Relaxed crystal structures

BaZnP2 (P21/m), relaxed in r2SCAN+rVV10:
{"group": "P2_1/m", "cell": {"a": 4.106, "b": 3.91, "c": 11.389, "beta": 92.91}, "sites": [["Ba", "2e", 0.2158, 0.25, 0.2236], ["Zn", "2e", 0.7496, 0.25, 0.5003], ["P", "2e", 0.2668, 0.25, 0.6258], ["P", "2e", 0.6673, 0.25, 0.0054]]}

NaCdP (P63/mmc), relaxed in r2SCAN+rVV10:
{"group": "P6_3/mmc", "cell": {"a": 4.356, "c": 7.994}, "sites": [["Na", "2a", 0, 0, 0], ["Cd", "2d", "1/3", "2/3", 0.75], ["P", "2c", "1/3", "2/3", 0.25]]}

Ba2AgAuP2 (P-6m2), relaxed in r2SCAN+rVV10:
{"group": "P-6m2", "cell": {"a": 4.445, "c": 8.951}, "sites": [["Ba", "2g", 0, 0, 0.2501], ["Ag", "1c", "1/3", "2/3", 0], ["P", "1e", "2/3", "1/3", 0], ["Au", "1f", "2/3", "1/3", 0.5], ["P", "1d", "1/3", "2/3", 0.5]]}
